Relaxed surfaces of Pt3Ga2 (R-3m)

Miller indices refer to the conventional cell with roughly a = 5.5 Å, c = 19.2 Å. A slab's termination, or an adsorbate's site, needn't be the most stable one. Unless it was free, the lattice is the bulk crystal's, which may come from another functional.

A (0001) slab (8 Ga and 12 Pt atoms), relaxed in r2SCAN with the first 8 atoms held:
20
Lattice="5.4351 0 0 -2.7176 4.7069 0 0 0 25.3396" pbc="T T F"
Pt 2.718 0.005 11.393
Pt 1.363 2.351 11.393
Pt 4.072 2.351 11.393
Ga 0 0 11.685
Ga 0 3.138 13.654
Pt 1.363 0.787 13.947
Pt 4.072 0.787 13.947
Pt 2.718 3.133 13.947
Ga 0 0 7.286
Pt 2.718 0 7.447
Pt -1.359 2.353 7.447
Pt 1.359 2.353 7.447
Ga 2.718 1.569 9.395
Ga 0 3.138 9.405
Ga 0 0 15.935
Ga 2.718 1.569 15.944
Pt 1.359 0.785 17.892
Pt 4.076 0.785 17.892
Pt 2.718 3.138 17.892
Ga 0 3.138 18.053
